Relaxed surfaces of BaTiO3 (P63/mmc)

Miller indices refer to the conventional cell with roughly a = 5.7 Å, c = 13.9 Å. A slab's termination, or an adsorbate's site, needn't be the most stable one. Unless it was free, the lattice is the bulk crystal's, which may come from another functional.

A (10-14) slab (24 Ba, 72 O and 24 Ti atoms), relaxed in r2SCAN with the first 46 atoms held:
120
Lattice="5.7268 0 0 0 24.2548 0 0 0 27.3163" pbc="T T F"
O 1.444 2.656 11.783
O 4.283 2.656 11.783
O 2.863 10.182 12.129
Ba 0 13.97 12.077
Ti 2.863 20.038 12.083
Ti 2.863 3.973 12.231
Ba 0 10.036 12.231
Ti 2.863 16.1 12.231
O 2.863 18.088 12.208
Ba 0 22.164 12.231
O 2.863 14.113 12.255
O 2.863 22.018 12.334
Ti 2.863 12.162 12.38
Ba 0 18.23 12.386
O 1.444 5.29 12.68
O 4.283 5.29 12.68
Ba 2.863 0.49 13.028
Ti 0 6.559 13.034
O 0 0.61 13.222
O 1.444 16.077 13.623
O 4.283 16.077 13.623
O 1.586 20.208 13.607
O 4.141 20.208 13.607
O 1.278 7.935 13.709
O 4.449 7.935 13.709
O 1.419 12.067 13.694
O 4.307 12.067 13.694
O 2.863 3.279 14.094
Ba 0 3.399 14.289
Ti 2.863 21.585 14.282
O 1.419 22.854 14.637
O 4.307 22.854 14.637
Ba 2.863 9.914 14.93
Ti 0 15.982 14.937
O 0 6.126 14.983
Ba 2.863 5.98 15.085
O 0 10.056 15.108
Ti 0 12.044 15.085
O 0 14.031 15.062
Ba 2.863 18.107 15.085
Ti 0 24.171 15.085
Ti 0 8.106 15.233
Ba 2.863 14.174 15.24
O 0 17.962 15.187
O 1.419 1.234 15.533
O 4.307 1.234 15.533
O 2.859 4.431 7.628
O 1.451 24.248 7.978
O 4.277 24.224 7.993
O 4.075 16.111 8.245
O 2.85 11.512 8.496
O 0.067 21.269 8.57
Ti 2.86 5.708 8.743
Ba 5.719 11.613 8.721
Ba 2.867 2.021 8.816
Ti 0.005 0.236 8.929
O 1.33 6.764 8.939
O 4.387 6.769 8.934
O 0.151 18.097 9.06
O 0.195 14.344 9.171
Ba 2.85 22.592 9.203
Ba 2.815 17.982 9.302
O 5.723 2.04 9.424
Ba 2.829 14.015 9.414
Ti 5.437 16.086 9.355
Ti 5.721 7.957 9.53
Ti 0.01 19.907 9.577
O 1.342 9.394 9.75
O 4.377 9.399 9.759
Ti 2.851 10.603 10.026
Ba 0 4.464 10.26
O 2.864 4.765 10.36
O 4.473 0.006 10.747
O 4.236 20.035 10.674
O 1.237 24.249 10.73
O 1.653 16.167 10.754
O 1.431 20.087 10.756
O 1.551 12.006 10.872
O 4.156 12.044 10.855
O 4.427 16.153 10.902
O 5.723 7.388 11.276
Ti 5.719 1.277 11.405
Ba 2.862 7.554 11.476
Ba 0.002 20.59 15.841
Ti 2.871 2.612 15.912
O 2.867 20.755 16.04
O 4.163 11.991 16.414
O 1.313 16.138 16.445
O 4.435 16.1 16.461
O 1.626 3.895 16.586
O 4.117 3.883 16.569
O 1.433 8.057 16.561
O 4.354 8.109 16.643
O 1.21 11.977 16.563
O 0 23.378 16.956
Ba 2.863 23.68 17.057
Ti 0.012 17.54 17.29
O 1.522 18.75 17.566
O 4.213 18.744 17.558
Ti 2.853 8.237 17.739
Ti 2.869 20.187 17.787
O 2.867 1.849 17.892
Ba 0.034 14.129 17.903
Ba 0.049 10.162 18.014
Ti 3.153 12.058 17.961
Ba 0.013 5.552 18.113
O 2.668 13.8 18.145
O 2.712 10.047 18.256
Ti 2.859 3.653 18.387
O 1.534 21.38 18.377
O 4.203 21.374 18.382
Ba 5.723 1.868 18.501
Ba 2.871 16.531 18.595
Ti 0.004 22.436 18.574
O 2.797 6.875 18.746
O 0.014 16.631 18.821
O 4.515 12.033 19.072
O 1.412 3.896 19.339
O 4.313 3.92 19.323
O 0.005 23.713 19.688

A (10-13) slab (24 Ba, 72 O and 24 Ti atoms), relaxed in r2SCAN with the first 44 atoms held:
120
Lattice="5.7268 0 0 2.8634 20.3989 0 0 0 29.3714" pbc="T T F"
Ba 2.863 20.324 12.401
O 4.449 10.06 12.462
O 7.004 10.06 12.462
O 5.727 20.195 12.522
Ti 5.727 18.199 12.551
Ba 2.863 2.593 12.828
O 5.727 16.285 12.948
O 5.727 2.738 13.004
Ba 2.863 16.451 13.104
Ti 5.727 14.32 13.249
Ba 2.863 12.189 13.394
O 2.863 5.503 13.494
O 5.727 12.356 13.55
Ba 5.727 5.649 13.67
Ti 5.727 10.442 13.947
O 5.727 8.446 13.975
O 4.449 18.581 14.036
O 7.004 18.581 14.036
Ba 2.863 8.316 14.097
Ti 5.727 20.038 14.512
O 4.307 14.492 14.63
O 7.146 14.492 14.63
O 1.419 0.945 14.686
O 4.307 0.945 14.686
Ti 5.727 2.312 14.945
O 1.419 3.679 15.205
O 4.307 3.679 15.205
O 4.283 10.531 15.261
O 7.171 10.531 15.261
Ti 2.863 4.985 15.379
Ba 5.727 16.707 15.794
O 1.586 6.443 15.854
O 4.141 6.443 15.854
Ti 2.863 14.582 15.944
O 2.863 16.577 15.915
Ba 2.863 19.374 16.221
O 2.863 12.668 16.341
O 5.727 19.52 16.397
Ba 5.727 12.834 16.497
Ti 2.863 10.703 16.642
Ba 5.727 8.572 16.786
O 5.727 1.886 16.887
O 2.863 8.738 16.943
Ba 2.863 2.031 17.063
O 5.742 8.2 7.545
O 1.83 1.516 8.038
Ti 5.738 9.778 8.29
O 1.518 10.797 8.361
O 4.233 10.801 8.356
O 4.275 17.719 8.632
O 7.24 17.689 8.621
Ti 2.873 12.19 8.834
Ba 2.847 3.695 8.927
Ti 0.508 1.332 9.155
O 4.129 13.553 9.172
O 7.348 13.556 9.166
O 5.154 2.876 9.336
Ba 5.726 6.541 9.393
Ba 5.791 19.546 9.368
Ba 5.747 15.811 9.497
O 8.525 20.085 9.559
O 2.898 6.236 9.668
Ti 2.891 17.849 9.701
O 5.73 9.094 10.096
Ba 2.88 9.247 10.238
O 2.89 15.934 10.309
O 2.87 11.807 10.596
Ti 2.874 14.193 10.576
O 1.302 1.904 10.735
Ba 5.734 12.06 10.698
O 1.305 4.606 11.148
Ti 5.762 3.38 11.188
O 4.191 4.399 11.278
O 4.294 18.201 11.325
O 7.16 18.171 11.333
Ti 2.905 6.046 11.498
O 1.46 7.311 11.775
O 4.325 7.257 11.767
O 4.3 14.057 11.907
O 7.163 14.066 11.902
Ti 5.758 8.672 12.041
O 2.818 4.735 17.345
Ba 5.673 4.9 17.471
Ti 2.832 6.825 17.47
O 4.134 14.983 17.487
O 7.286 14.973 17.479
Ti 2.827 16.297 17.941
O 4.28 10.977 18.003
O 7.144 10.96 18.01
O 4.262 17.821 18.123
O 7.123 17.775 18.12
Ti 5.691 18.959 18.386
O 1.515 0.24 18.643
O 4.247 6.843 18.643
O 1.416 6.886 18.627
Ti 5.709 1.306 18.694
O 4.442 0.064 18.796
O 4.409 2.772 19.164
Ba 2.844 13.034 19.219
Ti 5.706 10.861 19.281
O 5.71 13.143 19.376
O 5.677 9.115 19.599
Ba 5.701 15.71 19.79
O 2.853 16.069 19.773
Ti 5.667 7.217 20.293
Ba 2.863 18.515 20.293
O 5.687 18.801 20.264
O 5.753 5.049 20.376
Ba 2.824 9.253 20.389
O 0.659 1.907 20.502
Ti 5.221 3.364 20.712
Ba 2.762 5.499 20.708
O 4.365 11.449 20.774
O 7.037 11.442 20.779
Ba 2.902 0.963 20.915
Ti 5.702 12.653 21.175
O 4.282 7.359 21.349
O 1.32 7.391 21.359
O 3.952 3.126 21.884
O 5.701 14.259 21.877

A (11-26) slab (36 Ba, 108 O and 36 Ti atoms), relaxed in r2SCAN with the first 72 atoms held:
180
Lattice="9.919 0 0 0 22.1338 0 0 0 28.5125" pbc="T T F"
Ba 8.266 1.324 12.304
Ba 6.613 12.391 12.304
O 1.639 5.108 12.421
O 3.321 16.175 12.421
O 3.321 1.468 12.481
Ba 4.96 8.821 12.451
O 9.741 8.821 12.451
O 1.639 12.535 12.481
Ba 0 19.888 12.451
O 5.137 19.888 12.451
Ba 6.613 5.252 12.598
Ba 8.266 16.319 12.598
Ti 3.306 5.751 13.213
Ti 1.653 16.818 13.213
O 4.14 3.987 13.332
O 9.1 4.007 13.316
O 7.528 7.83 13.256
O 0.819 15.054 13.332
O 5.779 15.074 13.316
O 7.35 18.897 13.256
O 0.819 0.347 13.391
O 5.779 0.366 13.376
Ti 4.96 2.177 13.354
O 4.14 11.414 13.391
O 9.1 11.433 13.376
Ti 0 13.244 13.354
O 2.569 7.591 13.451
Ti 8.266 9.669 13.494
O 2.391 18.657 13.451
Ti 6.613 20.736 13.494
Ba 1.653 10.168 14.109
Ba 3.306 21.235 14.109
O 6.598 2.886 14.226
O 8.28 13.953 14.226
Ba 0 6.599 14.256
O 4.782 6.599 14.256
O 6.598 10.312 14.286
O 0.178 17.666 14.256
Ba 4.96 17.666 14.256
O 8.28 21.379 14.286
Ba 1.653 3.029 14.403
Ba 3.306 14.096 14.403
Ti 8.266 3.529 15.018
Ti 6.613 14.596 15.018
O 4.14 1.784 15.121
O 9.1 1.765 15.137
O 2.569 5.607 15.062
O 5.779 12.832 15.137
O 0.819 12.851 15.121
O 2.391 16.674 15.062
O 4.14 9.21 15.181
O 9.1 9.191 15.197
Ti 4.96 11.021 15.159
O 0.819 20.277 15.181
O 5.779 20.258 15.197
Ti 0 22.088 15.159
O 7.528 5.368 15.256
Ti 3.306 7.446 15.3
O 7.35 16.435 15.256
Ti 1.653 18.513 15.3
Ba 6.613 7.946 15.915
Ba 8.266 19.013 15.915
O 1.639 0.663 16.032
O 3.321 11.73 16.032
Ba 4.96 4.376 16.062
O 9.741 4.376 16.062
O 1.639 8.09 16.091
Ba 0 15.443 16.062
O 5.137 15.443 16.062
O 3.321 19.156 16.091
Ba 6.613 0.807 16.209
Ba 8.266 11.874 16.209
O 4.681 10.815 7.764
O 0.451 21.788 8.006
O 3.12 20.602 8.803
Ba 9.911 1.987 8.86
O 3.879 6.828 8.948
O 2.173 9.632 8.916
Ba 6.774 10.268 8.925
Ti 3.457 10.83 9.003
O 5.004 2.244 9.096
Ba 8.195 20.781 9.118
O 8.179 12.633 9.233
O 1.681 16.957 9.194
Ti 1.552 21.182 9.271
O 7.523 1.357 9.532
O 9.202 15.729 9.65
O 0.62 19.444 9.708
O 2.276 0.982 9.811
O 5.877 4.713 9.784
O 9.086 8.627 9.784
O 5.888 19.597 9.813
Ti 6.44 2.809 9.873
Ti 5.197 6.386 9.94
O 2.505 12.262 9.865
Ti 0.194 17.576 9.855
Ti 8.223 14.217 10.033
Ba 4.806 21.982 10.345
Ba 1.773 7.698 10.427
O 6.51 7.609 10.502
O 4.687 10.892 10.545
Ba 0.157 10.975 10.498
Ba 1.759 14.659 10.492
Ba 3.382 18.633 10.488
Ba 3.315 3.471 10.566
O 8.398 3.739 10.616
O 8.262 18.336 10.646
O 6.6 14.697 10.741
O 0.073 0.018 10.751
Ti 8.356 7.991 11.244
Ti 6.601 18.938 11.294
O 0.856 2.773 11.373
Ti 1.657 0.645 11.541
O 9.184 6.246 11.451
O 5.651 17.209 11.488
O 2.378 21.1 11.506
Ti 9.75 4.351 11.624
O 4.216 6.21 11.579
Ti 3.236 11.743 11.616
O 9.12 13.656 11.589
O 4.156 13.758 11.572
O 0.762 17.272 11.618
O 5.826 2.555 11.659
O 7.523 9.952 11.716
O 2.479 10.115 11.692
Ti 5.047 15.373 11.694
O 7.387 20.943 11.737
Ti 3.356 1.381 16.798
Ti 9.828 8.886 16.794
Ti 1.706 12.569 16.834
Ti 5.02 19.822 16.757
O 7.479 3.315 16.874
O 2.485 14.169 16.858
O 7.371 14.386 16.904
O 0.753 10.482 17.014
O 5.711 10.568 17.034
O 4.09 7.047 17.124
O 9.264 6.99 17.083
O 5.665 18.118 17.079
O 0.794 18.196 17.086
O 9.103 21.731 17.091
O 2.647 3.076 17.153
Ti 8.396 5.282 17.163
Ti 6.54 16.208 17.25
O 4.136 21.545 17.161
O 8.195 9.464 17.797
Ba 3.184 9.714 17.845
Ba 1.665 20.768 17.812
O 4.837 2.036 17.865
Ba 1.677 5.537 17.884
O 6.608 5.96 17.88
O 6.558 20.573 17.936
Ba 9.901 2.273 18
Ba 4.823 13.291 18.023
O 0.282 13.381 17.975
Ba 3.174 16.497 18.033
O 8.303 16.921 17.968
Ti 6.644 10.061 18.545
Ti 5.172 6.781 18.601
O 2.477 11.988 18.639
Ti 9.687 17.924 18.647
Ti 8.161 21.152 18.563
O 8.955 4.636 18.714
O 5.79 15.686 18.742
O 2.521 0.952 18.805
O 5.528 8.6 19.122
O 9.283 19.757 19.133
Ti 3.145 2.656 19.236
O 6.816 11.648 19.284
O 7.728 0.51 19.424
O 4.396 5.443 19.404
Ba 6.508 3.629 19.459
Ti 1.56 13.418 19.486
O 1.741 3.605 19.637
Ba 8.191 13.988 19.625
O 2.879 14.589 19.607
O 0.868 17.045 19.578
Ba 5.026 0.086 19.687
O 4.424 2.365 20.487
O 0.359 13.373 20.754

A (10-12) slab (18 Ba, 54 O and 18 Ti atoms), relaxed in r2SCAN with the first 30 atoms held:
90
Lattice="5.7268 0 0 0 17.1211 0 0 0 27.2922" pbc="T T F"
O 0 1.807 11.942
Ba 2.863 2.001 12.063
Ti 0 11.207 12.522
O 1.278 4.273 12.554
O 4.449 4.273 12.554
O 1.444 7.11 12.643
O 4.283 7.11 12.643
Ti 2.863 8.501 12.627
O 1.444 9.893 12.61
O 4.283 9.893 12.61
Ti 0 17.062 12.627
Ti 0 5.795 12.732
O 1.278 12.73 12.699
O 4.449 12.73 12.699
Ba 2.863 15.002 13.191
O 0 15.196 13.311
O 1.419 0.383 13.946
O 4.307 0.383 13.946
Ti 0 13.398 14.079
Ba 2.863 5.484 14.538
O 0 11.448 14.503
Ba 0 2.784 14.648
O 2.863 8.468 14.614
Ba 2.863 11.345 14.648
O 0 5.661 14.682
O 2.863 2.681 14.793
Ba 0 8.646 14.758
Ti 2.863 0.731 15.217
O 1.444 13.747 15.35
O 4.283 13.747 15.35
O 2.863 3.665 7.378
Ba 0 5.335 8.01
O 1.558 7.23 8.588
O 4.169 7.23 8.588
O 1.396 10.013 8.633
O 4.331 10.013 8.633
O 1.427 12.758 8.576
O 4.3 12.758 8.576
Ti 2.863 8.469 8.748
Ti 0 11.2 8.723
Ti 2.863 13.888 8.661
O 1.589 15.597 8.734
O 4.138 15.597 8.734
Ti 2.863 2.81 8.858
Ba 0 0.52 9.107
O 2.863 0.962 9.126
O 1.39 3.33 9.841
O 4.337 3.33 9.841
Ti 2.863 16.264 9.874
Ba 0 8.384 10.451
Ba 0 14.183 10.506
O 2.863 14.21 10.482
Ba 2.863 5.742 10.635
O 2.863 8.517 10.642
O 0 11.326 10.594
Ba 2.863 11.388 10.636
O 0 5.549 10.733
Ti 0 3.612 11.231
O 1.405 16.669 11.313
O 4.322 16.669 11.313
Ba 0 16.263 15.939
O 2.863 16.062 16.008
O 1.554 1.32 16.639
O 4.173 1.32 16.639
Ti 2.863 8.516 16.611
Ti 2.863 14.072 16.588
O 1.435 4.188 16.718
O 4.292 4.188 16.718
O 1.433 6.991 16.692
O 4.294 6.991 16.692
O 1.544 9.82 16.707
O 4.183 9.82 16.707
Ti 2.863 2.975 16.826
Ti 0 5.786 16.79
Ba 0 11.984 17.286
O 2.863 12.407 17.272
O 1.418 14.749 18.091
O 4.309 14.749 18.091
Ti 2.863 10.589 18.437
Ba 2.863 0.044 18.522
Ba 0 2.779 18.477
O 0 5.577 18.636
Ba 2.863 5.802 18.616
O 2.863 8.544 18.602
O 2.863 2.756 18.687
Ba 0 8.772 18.816
Ti 0 15.046 19.09
O 1.403 10.964 19.311
O 4.323 10.964 19.311
O 0 16.745 19.447
